Relaxed point defects in OSCa2 (R-3m)

Each is one defect in a periodic cell, named by the atoms that it adds and removes. Nearby atoms may have rearranged, and its site needn't be the most stable one. Unless it was free, the lattice is the bulk crystal's, which may come from another functional.

One O vacancy (Ca24O11S12, charge +2), loosely relaxed in r2SCAN:
47
Lattice="-7.3866 2.1323 -6.1203 -1.8467 -7.4632 -6.1203 -9.2333 1.0662 6.1203" pbc="T T T"
S -9.235 -3.235 -9.277
Ca -9.226 -5.325 -7.477
Ca -5.561 -5.345 -7.475
Ca -11.099 -2.164 -7.46
Ca -7.409 -2.147 -7.469
O -9.219 -1.077 -6.161
O -14.76 -4.281 -6.089
O -11.072 -4.267 -6.121
O -7.415 -4.288 -6.126
Ca -11.054 0.014 -4.86
Ca -7.455 -6.385 -4.8
Ca -9.248 -3.264 -4.8
Ca -12.884 -3.192 -4.79
Ca -5.572 -3.215 -4.846
Ca -3.898 -6.272 -4.729
Ca -16.398 -3.072 -4.692
Ca -7.378 -0.25 -4.731
S -9.172 1.098 -3.177
S -5.575 1.079 -3.156
S -3.766 -2.174 -3.121
S -11.047 -2.054 -3.103
S -12.841 1.051 -3.095
S -12.884 -5.342 -2.972
S -5.618 -5.313 -3.032
S -7.409 -2.211 -3.026
S -14.697 -2.086 -3.008
S -9.283 -5.358 -2.947
Ca -11.08 -4.013 -1.398
Ca -2.063 -1.192 -1.437
Ca -14.56 2.012 -1.397
Ca -7.403 -4.274 -1.266
Ca -5.575 -1.07 -1.337
Ca -12.885 -1.049 -1.283
Ca -9.21 -1.001 -1.328
Ca -11.006 2.124 -1.326
O -12.919 -3.211 -0.002
O -9.239 -3.186 0.034
O -5.533 -3.198 -0.005
O -14.772 0.014 -0.008
O -11.041 0.02 0
O -7.387 0.005 -0.008
O -3.693 0.019 -0.038
Ca -11.05 -2.114 1.343
Ca -7.355 -2.099 1.328
Ca -12.896 1.084 1.347
Ca -9.231 1.065 1.35
S -9.219 -1.03 3.149

One O vacancy (Ca24O11S12, charge +1, atomic moments summing to 0.2 μB), loosely relaxed in r2SCAN:
47
Lattice="-7.3866 2.1323 -6.1203 -1.8467 -7.4632 -6.1203 -9.2333 1.0662 6.1203" pbc="T T T"
S -9.233 -3.212 -9.226
Ca -9.229 -5.326 -7.47
Ca -5.546 -5.347 -7.461
Ca -11.091 -2.155 -7.45
Ca -7.404 -2.132 -7.459
O -14.756 -4.267 -6.108
O -11.074 -4.265 -6.12
O -7.404 -4.278 -6.13
O -9.233 -1.076 -6.143
Ca -7.422 -6.387 -4.809
Ca -3.815 -6.319 -4.76
Ca -12.898 -3.195 -4.798
Ca -9.236 -3.236 -4.808
Ca -5.562 -3.213 -4.827
Ca -7.377 -0.148 -4.761
Ca -11.065 0.008 -4.829
Ca -16.488 -3.128 -4.736
S -3.732 -2.155 -3.097
S -11.057 -2.091 -3.087
S -12.877 1.065 -3.081
S -9.205 1.078 -3.117
S -5.554 1.069 -3.102
S -12.903 -5.333 -3.024
S -9.253 -5.343 -3.01
S -5.582 -5.326 -3.045
S -7.4 -2.17 -3.043
S -14.728 -2.106 -3.032
Ca -11.079 -4.113 -1.367
Ca -1.969 -1.138 -1.391
Ca -14.645 2.055 -1.367
Ca -7.394 -4.268 -1.3
Ca -12.896 -1.052 -1.301
Ca -5.562 -1.069 -1.329
Ca -9.22 -1.029 -1.318
Ca -11.034 2.126 -1.32
O -12.927 -3.19 -0.002
O -9.225 -3.188 0.02
O -5.535 -3.198 -0.004
O -14.763 -0.007 -0.004
O -11.054 0.015 0
O -7.383 0.004 -0.007
O -3.7 0.005 -0.024
Ca -11.054 -2.127 1.332
Ca -7.364 -2.107 1.322
Ca -12.91 1.087 1.332
Ca -9.23 1.064 1.341
S -9.223 -1.05 3.097

One S vacancy (Ca24O12S11, charge +2), relaxed in r2SCAN:
47
Lattice="-7.3866 2.1323 -6.1203 -1.8467 -7.4632 -6.1203 -9.2333 1.0662 6.1203" pbc="T T T"
S -9.244 -3.179 -9.186
Ca -9.233 -5.332 -7.475
Ca -5.509 -5.332 -7.492
Ca -11.11 -2.134 -7.484
Ca -7.367 -2.115 -7.491
O -14.796 -4.249 -6.152
O -11.039 -4.292 -6.094
O -7.418 -4.287 -6.112
O -9.239 -1.085 -6.127
Ca -7.3 -6.447 -4.952
Ca -9.231 -3.103 -4.953
Ca -3.719 -6.405 -4.759
Ca -16.621 -3.2 -4.775
Ca -12.896 -3.222 -4.777
Ca -5.545 -3.204 -4.819
Ca -11.098 -0.018 -4.788
Ca -7.401 -0.029 -4.759
S -12.795 -5.341 -3.063
S -5.667 -5.328 -3.069
S -7.444 -2.251 -3.066
S -11.027 -2.227 -3.066
S -14.749 -2.122 -3.076
S -3.689 -2.139 -3.066
S -9.254 1.048 -3.056
S -5.527 1.042 -3.066
S -12.975 1.152 -3.064
Ca -9.234 -1.107 -1.355
Ca -5.549 -1.099 -1.366
Ca -11.109 2.149 -1.353
Ca -12.903 -1.06 -1.342
Ca -1.84 -1.066 -1.311
Ca -11.164 -4.22 -1.178
Ca -7.301 -4.222 -1.176
Ca -14.773 2.027 -1.178
O -11.041 -6.382 -0.018
O -12.91 -3.205 -0.005
O -9.234 -3.249 -0.039
O -5.55 -3.204 -0.003
O -14.766 0.011 -0.007
O -11.066 0.002 -0.009
O -7.387 0.036 0.026
O -3.71 0 -0.003
Ca -9.309 1.013 1.166
Ca -7.385 -2.096 1.344
Ca -11.062 -2.108 1.351
Ca -12.893 1.058 1.355
S -9.175 -0.957 3.059

One S vacancy (Ca24O12S11, charge +1, atomic moments summing to 0.2 μB), relaxed in r2SCAN:
47
Lattice="-7.3866 2.1323 -6.1203 -1.8467 -7.4632 -6.1203 -9.2333 1.0662 6.1203" pbc="T T T"
S -9.241 -3.187 -9.185
Ca -9.228 -5.334 -7.466
Ca -5.526 -5.337 -7.463
Ca -11.098 -2.138 -7.461
Ca -7.379 -2.126 -7.463
O -14.787 -4.259 -6.143
O -11.057 -4.28 -6.107
O -7.399 -4.276 -6.111
O -9.236 -1.097 -6.12
Ca -7.367 -6.413 -4.858
Ca -9.233 -3.182 -4.858
Ca -3.704 -6.399 -4.788
Ca -16.622 -3.203 -4.785
Ca -12.919 -3.209 -4.794
Ca -5.541 -3.205 -4.807
Ca -11.085 -0.009 -4.793
Ca -7.391 -0.015 -4.787
S -12.858 -5.336 -3.063
S -5.605 -5.334 -3.068
S -11.054 -2.179 -3.065
S -7.416 -2.195 -3.068
S -14.764 -2.134 -3.064
S -3.691 -2.136 -3.065
S -5.529 1.047 -3.066
S -12.949 1.106 -3.066
S -9.239 1.058 -3.067
Ca -11.095 -4.257 -1.273
Ca -7.372 -4.262 -1.271
Ca -12.918 -1.064 -1.338
Ca -9.229 -1.078 -1.338
Ca -5.549 -1.086 -1.341
Ca -1.842 -1.068 -1.324
Ca -14.769 2.107 -1.272
Ca -11.084 2.135 -1.336
O -11.063 -6.394 -0.019
O -12.9 -3.21 -0.013
O -9.233 -3.224 -0.026
O -5.564 -3.215 -0.01
O -14.768 0.022 -0.011
O -11.052 0.009 -0.001
O -7.384 0.016 0.015
O -3.716 0.005 0.002
Ca -11.066 -2.12 1.33
Ca -7.388 -2.129 1.327
Ca -12.905 1.064 1.33
Ca -9.242 1.055 1.261
S -9.198 -1.012 3.059

One Ca vacancy (Ca23O12S12, charge -2), relaxed in r2SCAN:
47
Lattice="-7.3866 2.1323 -6.1203 -1.8467 -7.4632 -6.1203 -9.2333 1.0662 6.1203" pbc="T T T"
S -9.238 -3.206 -9.198
Ca -11.082 -2.206 -7.459
Ca -5.616 -5.328 -7.448
Ca -7.419 -2.199 -7.447
O -14.807 -4.256 -6.133
O -9.247 -1.104 -6.147
O -11.299 -4.146 -6.014
O -7.166 -4.137 -6.019
Ca -7.441 -6.37 -4.915
Ca -9.237 -3.261 -4.916
Ca -3.679 -6.391 -4.772
Ca -16.64 -3.21 -4.765
Ca -12.946 -3.187 -4.78
Ca -5.505 -3.178 -4.798
Ca -11.091 -0.005 -4.807
Ca -7.381 0.011 -4.777
S -9.235 -5.331 -3.093
S -5.574 -5.335 -3.088
S -7.407 -2.155 -3.088
S -11.052 -2.134 -3.063
S -12.914 1.092 -3.06
S -9.232 1.068 -3.119
S -5.554 1.065 -3.08
S -12.912 -5.34 -3.045
S -14.774 -2.132 -3.029
S -3.685 -2.126 -3.034
Ca -7.396 -4.269 -1.309
Ca -11.076 -4.249 -1.319
Ca -12.901 -1.053 -1.328
Ca -1.85 -1.069 -1.316
Ca -9.175 -1 -1.342
Ca -5.602 -1.028 -1.338
Ca -14.76 2.128 -1.318
Ca -10.993 2.154 -1.342
O -12.869 -3.168 -0.013
O -9.241 -3.234 -0.009
O -5.565 -3.212 -0.007
O -14.715 0.032 -0.015
O -11.042 0.023 -0.013
O -3.739 0.012 -0.025
O -7.402 -0.25 0.107
Ca -9.187 1.087 1.225
Ca -7.385 -2.155 1.341
Ca -11.062 -2.143 1.334
Ca -12.929 1.089 1.335
S -9.234 -1.051 3.076
O -9.239 1.068 6.109

One interstitial O atom (Ca24O13S12, charge -2), loosely relaxed in r2SCAN:
49
Lattice="-7.3866 2.1323 -6.1203 -1.8467 -7.4632 -6.1203 -9.2333 1.0662 6.1203" pbc="T T T"
S -9.252 -3.194 -9.19
Ca -9.216 -5.315 -7.455
Ca -5.517 -5.393 -7.44
Ca -11.076 -2.172 -7.371
Ca -7.436 -2.084 -7.436
O -3.713 -4.748 -6.236
O -5.968 -0.841 -6.242
O -7.43 -4.294 -6.137
O -14.771 -4.21 -6.121
O -11.023 -4.212 -6.099
O -9.273 -1.092 -6.058
O -12.991 -1.104 -6.025
Ca -7.358 -6.361 -4.793
Ca -3.703 -6.444 -4.79
Ca -16.639 -3.213 -4.814
Ca -12.957 -3.224 -4.784
Ca -9.181 -3.193 -4.795
Ca -5.42 -3.13 -4.78
Ca -11.096 -0.004 -4.804
Ca -7.426 0.015 -4.791
S -12.914 -5.368 -3.101
S -14.834 -2.162 -3.064
S -11.041 -2.161 -3.078
S -5.548 1.05 -3.061
S -12.933 1.112 -3.071
S -9.241 1.056 -3.07
S -9.206 -5.314 -3.043
S -5.521 -5.313 -3.047
S -7.363 -2.124 -3.047
S -3.692 -2.133 -2.741
Ca -12.939 -1.076 -1.499
Ca -11.115 -4.3 -1.309
Ca -7.381 -4.259 -1.303
Ca -9.207 -1.032 -1.306
Ca -5.572 -1.048 -1.252
Ca -1.812 -1.047 -1.278
Ca -14.822 2.122 -1.309
Ca -11.032 2.138 -1.309
O -10.637 0.255 -0.126
O -11.061 -6.385 -0.008
O -9.185 -3.227 0.005
O -7.311 0.025 0.012
O -3.737 -0.019 0.054
O -12.913 -1.057 0.575
Ca -11.181 -2.065 1.339
Ca -7.42 -2.14 1.332
Ca -12.927 0.947 1.34
Ca -9.166 1.101 1.313
S -9.259 -1.041 3.022

One interstitial S atom (Ca24O12S13, charge -2), loosely relaxed in r2SCAN:
49
Lattice="-7.3866 2.1323 -6.1203 -1.8467 -7.4632 -6.1203 -9.2333 1.0662 6.1203" pbc="T T T"
S -9.159 -3.084 -9.098
Ca -5.424 -5.569 -7.432
Ca -9.213 -5.241 -7.406
Ca -11.081 -2.052 -7.412
Ca -7.326 -2.078 -7.372
O -3.72 -6.681 -6.641
O -14.694 -4.143 -6.135
O -11.032 -4.149 -6.146
O -9.263 -0.998 -6.112
O -5.578 -0.965 -6.069
O -7.522 -4.122 -6.041
O -17.915 -4.319 -5.944
Ca -7.45 -6.307 -4.78
Ca -12.93 -3.095 -4.805
Ca -9.281 -3.101 -4.782
Ca -11.128 0.102 -4.797
Ca -7.343 0.15 -4.804
Ca -16.516 -3.118 -4.719
Ca -5.739 -3.043 -4.682
Ca -3.651 -6.346 -4.569
S -12.932 -5.302 -3.346
S -9.249 -5.236 -3.036
S -5.585 -5.229 -2.996
S -14.721 -2.085 -2.974
S -11.106 -2.092 -3.032
S -3.76 -2.066 -3.02
S -7.507 -2.02 -3.014
S -9.236 1.098 -2.997
S -5.54 1.114 -3.003
S -12.879 1.228 -3.023
Ca -1.868 -1.108 -1.394
Ca -12.889 -0.827 -1.402
Ca -11.215 -4.514 -1.313
Ca -7.43 -4.17 -1.269
Ca -9.298 -1.022 -1.259
Ca -5.668 -1.03 -1.29
Ca -14.661 2.245 -1.259
Ca -11.033 2.254 -1.249
O -5.586 -3.179 0.026
O -11.025 0.109 0.002
O -7.49 0.089 0.022
O -9.07 -3.028 0.133
S -12.909 -2.907 0.136
O -4.277 -0.152 0.144
Ca -12.966 1.08 1.312
Ca -9.184 1.136 1.292
Ca -7.331 -2.067 1.382
Ca -10.882 -1.954 1.467
S -9.106 -0.955 3.149

One interstitial Ca atom (Ca25O12S12, charge +2), loosely relaxed in r2SCAN:
49
Lattice="-7.3866 2.1323 -6.1203 -1.8467 -7.4632 -6.1203 -9.2333 1.0662 6.1203" pbc="T T T"
S -9.227 -3.241 -9.134
Ca -9.203 -5.312 -7.46
Ca -5.54 -5.301 -7.424
Ca -11.058 -2.151 -7.4
Ca -7.361 -2.147 -7.423
O -14.861 -4.26 -6.127
O -3.688 -4.349 -6.123
O -11 -4.224 -6.095
O -7.341 -4.24 -6.121
O -12.923 -1.066 -6.086
O -9.227 -1.036 -6.086
O -5.609 -1.021 -6.123
Ca -7.29 -6.394 -4.78
Ca -16.613 -3.197 -4.801
Ca -5.591 -3.228 -4.797
Ca -12.921 -3.143 -4.807
Ca -9.18 -3.118 -4.778
Ca -3.728 -6.436 -4.748
Ca -11.109 -0.015 -4.736
Ca -7.437 -0.008 -4.75
S -12.937 -5.253 -3.086
S -14.781 -2.137 -3.072
S -9.139 -5.278 -3.047
S -5.511 -5.314 -3.016
S -11.082 -2.165 -3.046
S -3.771 -2.177 -3.049
S -7.356 -2.113 -3.017
S -12.956 1.083 -3.043
S -9.238 1.061 -3.024
S -5.575 1.089 -3.011
Ca -11.059 -4.334 -1.384
Ca -12.944 -1.077 -1.366
Ca -14.826 2.186 -1.382
Ca -7.358 -4.246 -1.299
Ca -9.245 -1.076 -1.341
Ca -5.544 -1.04 -1.278
Ca -11.09 2.128 -1.342
Ca -1.873 -1.084 -1.11
O -11.12 -0.022 -0.16
O -9.274 -3.278 -0.002
O -7.313 0.049 0.022
O -3.661 -0.009 0.032
O -0.041 -0.021 -0.02
Ca -11.104 -2.58 1.182
Ca -13.327 1.271 1.181
Ca -8.829 1.298 1.209
Ca -7.332 -2.154 1.313
Ca -11.094 -0.008 1.957
S -9.17 -1.115 3.033

O in place of one Ca atom (Ca23O13S12, charge +2), loosely relaxed in r2SCAN:
48
Lattice="-7.3866 2.1323 -6.1203 -1.8467 -7.4632 -6.1203 -9.2333 1.0662 6.1203" pbc="T T T"
S -9.242 -3.475 -9.143
S -9.413 -5.503 -8.755
Ca -5.555 -5.256 -7.361
Ca -11.126 -2.311 -7.358
Ca -7.372 -2.192 -7.365
O -14.878 -4.321 -6.165
O -10.318 -4.25 -6.22
O -11.791 -4.345 -6.102
O -12.898 -1.133 -6.137
O -9.156 -0.989 -6.061
O -7.391 2.115 -6.131
O -7.111 -4.121 -5.998
Ca -3.713 -6.389 -4.986
Ca -16.602 -3.206 -4.994
Ca -11.133 -0.071 -4.951
Ca -7.32 -0.017 -4.957
Ca -7.463 -6.37 -4.938
Ca -9.005 -3.167 -4.752
Ca -5.475 -3.22 -4.73
Ca -13.042 -3.136 -4.672
S -12.903 1.006 -3.177
S -5.469 -5.488 -3.111
S -13.035 -5.339 -3.06
S -9.202 -5.34 -3.086
S -10.991 -2.057 -3.108
S -14.903 -2.172 -3.05
S -3.682 -2.21 -3.001
S -7.338 -1.991 -3.033
S -5.693 1.15 -2.97
Ca -11.08 -4.264 -1.432
Ca -7.335 -4.284 -1.396
Ca -12.942 -1.102 -1.395
Ca -1.844 -1.097 -1.378
Ca -14.814 2.092 -1.43
Ca -11.364 2.079 -1.335
Ca -9.179 -1.158 -1.219
Ca -5.577 -1.12 -1.222
O -11.135 -0.049 -0.079
O -12.863 -3.243 -0.01
O -9.271 -3.246 -0.038
O -14.75 0.046 -0.005
O -3.657 -0.044 -0.003
O -7.418 -0.278 0.059
Ca -11.107 -2.113 1.233
Ca -9.15 1.133 1.191
Ca -7.434 -2.179 1.338
Ca -12.907 0.981 1.271
S -9.298 -1.153 3.022

O in place of one Ca atom (Ca23O13S12, charge -2), loosely relaxed in r2SCAN:
48
Lattice="-7.3866 2.1323 -6.1203 -1.8467 -7.4632 -6.1203 -9.2333 1.0662 6.1203" pbc="T T T"
S -9.243 -3.198 -9.27
Ca -5.604 -5.311 -7.545
Ca -11.098 -2.205 -7.548
Ca -7.4 -2.202 -7.543
O -14.822 -4.253 -6.159
O -11.382 -4.109 -6.176
O -7.087 -4.097 -6.185
O -9.234 -1.081 -6.234
Ca -7.397 -6.384 -5.062
Ca -9.232 -3.215 -5.063
Ca -5.48 -3.164 -4.888
Ca -11.09 -0.006 -4.894
Ca -3.693 -6.422 -4.816
Ca -16.644 -3.213 -4.829
Ca -12.941 -3.193 -4.84
Ca -7.408 0.013 -4.815
O -9.242 -5.333 -4.401
S -5.607 -5.32 -3.187
S -7.408 -2.199 -3.187
S -9.262 1.05 -3.162
S -12.875 -5.337 -3.125
S -11.045 -2.157 -3.148
S -14.755 -2.121 -3.125
S -3.679 -2.125 -3.101
S -12.928 1.111 -3.15
S -5.546 1.056 -3.149
S -9.23 -5.331 -2.745
Ca -1.843 -1.063 -1.379
Ca -12.891 -1.043 -1.397
Ca -9.166 -1.048 -1.434
Ca -5.611 -1.046 -1.429
Ca -11.03 2.18 -1.434
Ca -11.16 -4.201 -1.3
Ca -7.301 -4.218 -1.297
Ca -14.758 2.029 -1.3
O -5.535 -3.195 -0.065
O -12.867 -3.142 -0.066
O -7.403 -0.334 -0.056
O -14.693 0.024 -0.063
O -11.066 0.009 -0.111
O -3.705 0.001 -0.113
O -9.248 -3.244 -0.041
O -0.032 -0.02 -0.036
Ca -9.228 1.072 1.062
Ca -11.057 -2.126 1.281
Ca -7.391 -2.144 1.28
Ca -12.908 1.082 1.282
S -9.215 -1.019 2.997

O in place of one Ca atom (Ca23O13S12, charge -4), loosely relaxed in r2SCAN:
48
Lattice="-7.3866 2.1323 -6.1203 -1.8467 -7.4632 -6.1203 -9.2333 1.0662 6.1203" pbc="T T T"
S -9.26 -3.175 -9.244
Ca -5.601 -5.319 -7.484
Ca -11.125 -2.208 -7.481
Ca -7.409 -2.194 -7.482
O -11.611 -4.003 -6.191
O -6.831 -3.946 -6.197
O -9.233 -1.045 -6.203
O -14.854 -4.263 -6.105
O -7.44 2.101 -6.107
O -9.201 -5.324 -5.809
Ca -7.543 -6.292 -4.976
Ca -9.231 -3.398 -4.991
Ca -11.092 -0.005 -4.873
Ca -3.706 -6.416 -4.798
Ca -16.678 -3.229 -4.794
Ca -13.006 -3.166 -4.787
Ca -5.404 -3.115 -4.816
Ca -7.406 -0.007 -4.8
S -5.589 -5.306 -3.165
S -7.401 -2.195 -3.167
S -12.886 -5.333 -3.083
S -14.793 -2.142 -3.067
S -11.068 -2.144 -3.117
S -3.64 -2.105 -3.05
S -9.27 1.043 -3.145
S -5.538 1.038 -3.124
S -12.931 1.078 -3.111
S -9.234 -5.33 -2.874
Ca -12.892 -1.053 -1.357
Ca -9.179 -1.056 -1.398
Ca -5.634 -1.063 -1.367
Ca -11.038 2.179 -1.398
Ca -7.38 -4.264 -1.318
Ca -11.088 -4.24 -1.317
Ca -1.84 -1.059 -1.334
Ca -14.752 2.119 -1.317
O -7.434 -0.598 -0.076
O -11.093 -0.005 -0.102
O -3.676 -0.006 -0.078
O -9.274 -3.275 0.01
O -5.547 -3.198 -0.025
O -12.79 -3.146 -0.015
O -14.658 0.092 -0.028
Ca -9.039 1.17 1.105
Ca -7.402 -2.217 1.335
Ca -11.024 -2.114 1.297
Ca -12.888 1.102 1.298
S -9.216 -1.032 3.046

O in place of one Ca atom (Ca23O13S12, charge +1, atomic moments summing to 0.6 μB), loosely relaxed in r2SCAN:
48
Lattice="-7.3866 2.1323 -6.1203 -1.8467 -7.4632 -6.1203 -9.2333 1.0662 6.1203" pbc="T T T"
S -9.337 -3.624 -9.11
S -10.026 -5.564 -8.867
Ca -5.6 -5.27 -7.428
Ca -11.133 -2.316 -7.373
Ca -7.387 -2.208 -7.368
O -14.849 -4.315 -6.176
O -11.8 -4.35 -6.131
O -10.339 -4.179 -6.102
O -12.876 -1.139 -6.115
O -9.13 -0.984 -6.059
O -7.101 -4.11 -6
Ca -7.48 -6.355 -4.954
Ca -3.753 -6.371 -5.018
Ca -11.102 -0.054 -4.956
Ca -16.604 -3.259 -4.918
Ca -7.304 0.017 -4.898
Ca -5.46 -3.189 -4.748
Ca -13.017 -3.133 -4.669
Ca -8.972 -3.144 -4.72
S -12.89 1.007 -3.191
S -5.518 -5.432 -3.133
S -12.956 -5.336 -3.051
S -9.199 -5.344 -3.074
S -14.88 -2.141 -3.051
S -10.975 -2.036 -3.093
S -3.642 -2.234 -2.994
S -7.323 -2.006 -3.005
S -5.546 1.049 -3.05
Ca -11.05 -4.26 -1.404
Ca -7.34 -4.288 -1.363
Ca -12.933 -1.095 -1.37
Ca -1.816 -1.098 -1.368
Ca -14.791 2.087 -1.415
Ca -11.301 2.066 -1.394
Ca -5.546 -1.065 -1.268
Ca -9.161 -1.118 -1.215
O -11.097 -0.058 -0.08
O -12.853 -3.21 -0.019
O -9.262 -3.243 -0.02
O -14.744 0.033 -0.012
O -3.669 -0.032 -0.012
O -7.404 -0.266 0.086
Ca -9.134 1.14 1.179
Ca -7.413 -2.182 1.322
Ca -11.096 -2.142 1.25
Ca -12.891 1.001 1.304
S -9.283 -1.161 3.024
O -9.21 1.053 6.066

O in place of one Ca atom (Ca23O13S12, charge -3, atomic moments summing to 0.8 μB), loosely relaxed in r2SCAN:
48
Lattice="-7.3866 2.1323 -6.1203 -1.8467 -7.4632 -6.1203 -9.2333 1.0662 6.1203" pbc="T T T"
S -9.245 -3.184 -9.253
Ca -5.598 -5.303 -7.505
Ca -11.117 -2.201 -7.511
Ca -7.395 -2.201 -7.498
O -14.844 -4.262 -6.151
O -11.528 -4.028 -6.205
O -6.922 -4.003 -6.206
O -9.241 -1.062 -6.184
O -9.225 -5.328 -5.24
Ca -7.411 -6.382 -4.951
Ca -9.244 -3.23 -4.951
Ca -5.44 -3.14 -4.855
Ca -11.099 -0.006 -4.879
Ca -3.686 -6.404 -4.811
Ca -16.653 -3.22 -4.814
Ca -12.985 -3.178 -4.828
Ca -7.385 0.011 -4.814
S -5.584 -5.309 -3.164
S -7.396 -2.182 -3.167
S -9.265 1.045 -3.178
S -12.896 -5.339 -3.089
S -14.768 -2.128 -3.085
S -11.072 -2.141 -3.117
S -3.657 -2.112 -3.082
S -5.534 1.049 -3.131
S -12.93 1.08 -3.111
S -9.232 -5.332 -2.929
Ca -5.624 -1.064 -1.391
Ca -12.879 -1.043 -1.36
Ca -9.17 -1.039 -1.407
Ca -11.016 2.176 -1.408
Ca -7.378 -4.259 -1.336
Ca -11.093 -4.237 -1.335
Ca -1.854 -1.073 -1.342
Ca -14.762 2.106 -1.335
O -5.562 -3.21 -0.054
O -7.415 -0.507 -0.085
O -11.072 0.006 -0.066
O -3.693 -0.004 -0.071
O -14.671 0.075 -0.052
O -9.265 -3.264 -0.024
O -12.809 -3.153 -0.047
O -0.042 -0.021 -0.02
Ca -9.194 1.082 1.173
Ca -7.394 -2.191 1.295
Ca -11.048 -2.139 1.288
Ca -12.916 1.099 1.29
S -9.227 -1.043 3.032

S in place of one Ca atom (Ca23O12S13, charge +2), loosely relaxed in r2SCAN:
48
Lattice="-7.3866 2.1323 -6.1203 -1.8467 -7.4632 -6.1203 -9.2333 1.0662 6.1203" pbc="T T T"
O -9.24 -5.331 -12.171
S -9.223 -3.428 -9.005
S -9.231 -5.328 -8.188
Ca -5.506 -5.248 -7.357
Ca -11.168 -2.153 -7.357
Ca -7.299 -2.142 -7.358
O -14.838 -4.279 -6.124
O -11.303 -4.143 -6.051
O -7.166 -4.136 -6.066
O -12.891 -1.05 -6.116
O -9.218 -1.034 -6.089
Ca -16.568 -3.174 -4.951
Ca -7.433 -6.364 -4.892
Ca -3.741 -6.377 -4.92
Ca -9.224 -3.26 -4.891
Ca -11.11 -0.016 -4.877
Ca -7.391 -0.049 -4.921
Ca -5.526 -3.19 -4.752
Ca -12.926 -3.176 -4.724
S -5.504 -5.36 -3.081
S -13.01 -5.342 -3.058
S -9.244 -5.34 -3.1
S -10.999 -2.055 -3.071
S -7.394 -2.083 -3.083
S -12.818 1.099 -3.065
S -14.825 -2.16 -3.048
S -3.707 -2.14 -3.04
S -9.027 1.182 -2.865
S -5.737 1.188 -2.883
Ca -11.082 -4.253 -1.387
Ca -7.393 -4.266 -1.379
Ca -12.893 -1.05 -1.382
Ca -1.866 -1.08 -1.351
Ca -14.769 2.122 -1.387
Ca -9.171 -1.148 -1.226
Ca -5.603 -1.136 -1.236
Ca -11.112 2.229 -1.228
O -9.278 -3.252 0.005
O -12.852 -3.234 0.019
O -11.124 -0.022 0.031
O -3.658 -0.003 0.026
O -14.768 0.082 0.016
O -7.394 -0.255 0.064
Ca -9.195 1.086 1.244
Ca -11.1 -2.073 1.251
Ca -12.889 1.021 1.252
Ca -7.361 -2.139 1.393
S -9.283 -1.134 3.06

S in place of one Ca atom (Ca23O12S13, charge -2), loosely relaxed in r2SCAN:
48
Lattice="-7.3866 2.1323 -6.1203 -1.8467 -7.4632 -6.1203 -9.2333 1.0662 6.1203" pbc="T T T"
S -9.227 -3.139 -9.41
Ca -5.566 -5.333 -7.454
Ca -7.51 -2.328 -7.468
Ca -11.015 -2.192 -7.532
S -10.094 -4.759 -6.694
O -9.241 -1.167 -6.17
O -14.814 -4.258 -6.126
O -12.937 -1.135 -6.123
O -7.018 -4.159 -6.034
O -11.542 -4.141 -5.972
Ca -7.476 -6.334 -4.968
Ca -11.131 -0.038 -4.875
Ca -3.689 -6.432 -4.827
Ca -16.626 -3.23 -4.818
Ca -5.42 -3.183 -4.809
Ca -7.302 0.004 -4.823
Ca -13.046 -3.158 -4.735
Ca -9.111 -3.154 -4.742
S -9.259 0.971 -3.295
S -5.541 -5.364 -3.1
S -9.213 -5.338 -3.056
S -11.054 -2.134 -3.077
S -7.3 -2.14 -3.076
S -12.92 1.079 -3.099
S -5.557 1.089 -3.057
S -12.884 -5.349 -3.041
S -14.796 -2.132 -3.017
S -3.634 -2.112 -3.047
Ca -9.104 -0.969 -1.372
Ca -10.984 2.05 -1.445
Ca -7.355 -4.282 -1.329
Ca -11.045 -4.236 -1.323
Ca -12.905 -1.057 -1.344
Ca -1.81 -1.088 -1.314
Ca -5.553 -1.023 -1.334
Ca -14.741 2.105 -1.33
O -9.19 -3.235 -0.052
O -12.84 -3.138 -0.056
O -3.727 0.005 -0.067
O -10.986 0.04 -0.041
O -14.634 0.055 0.003
O -16.597 3.165 -0.043
O -7.332 -0.356 0.082
Ca -11.03 -2.099 1.239
Ca -7.375 -2.2 1.316
Ca -9.176 0.971 1.337
Ca -12.923 1.115 1.335
S -9.213 -1.124 3.1

S in place of one Ca atom (Ca23O12S13, charge -4), loosely relaxed in r2SCAN:
48
Lattice="-7.3866 2.1323 -6.1203 -1.8467 -7.4632 -6.1203 -9.2333 1.0662 6.1203" pbc="T T T"
S -9.293 -3.157 -9.373
Ca -5.799 -5.358 -7.468
Ca -7.54 -2.343 -7.466
Ca -11.066 -2.293 -7.444
S -9.138 -5.282 -6.651
O -9.26 -1.149 -6.156
O -14.881 -4.224 -6.135
O -11.684 -4.006 -6.088
O -6.709 -3.875 -6.091
O -12.972 -1.095 -6.096
Ca -7.456 -6.355 -4.857
Ca -3.722 -6.369 -4.859
Ca -9.233 -3.285 -4.858
Ca -11.154 -0.039 -4.895
Ca -7.371 -0.035 -4.859
Ca -16.68 -3.235 -4.83
Ca -13.064 -3.147 -4.738
Ca -5.328 -3.075 -4.74
S -9.286 1.035 -3.31
S -5.529 0.997 -3.25
S -5.564 -5.314 -3.121
S -7.388 -2.16 -3.126
S -11.076 -2.124 -3.081
S -12.917 1.065 -3.073
S -12.914 -5.312 -3.011
S -9.235 -5.333 -2.969
S -14.845 -2.174 -3.006
S -3.624 -2.092 -2.969
Ca -9.15 -0.942 -1.4
Ca -10.931 2.148 -1.397
Ca -7.375 -4.255 -1.302
Ca -11.073 -4.215 -1.304
Ca -12.935 -1.077 -1.333
Ca -1.827 -1.058 -1.314
Ca -5.675 -0.976 -1.331
Ca -14.732 2.113 -1.304
O -9.251 -3.316 -0.008
O -12.718 -3.072 0
O -7.465 -0.662 0.022
O -3.776 0.016 -0.045
O -0.048 -0.026 -0.037
O -14.56 0.112 -0.009
O -10.993 0.056 -0.044
Ca -9.116 1.136 1.187
Ca -10.998 -2.091 1.284
Ca -12.854 1.117 1.282
Ca -7.411 -2.274 1.383
S -9.208 -1.063 3.108
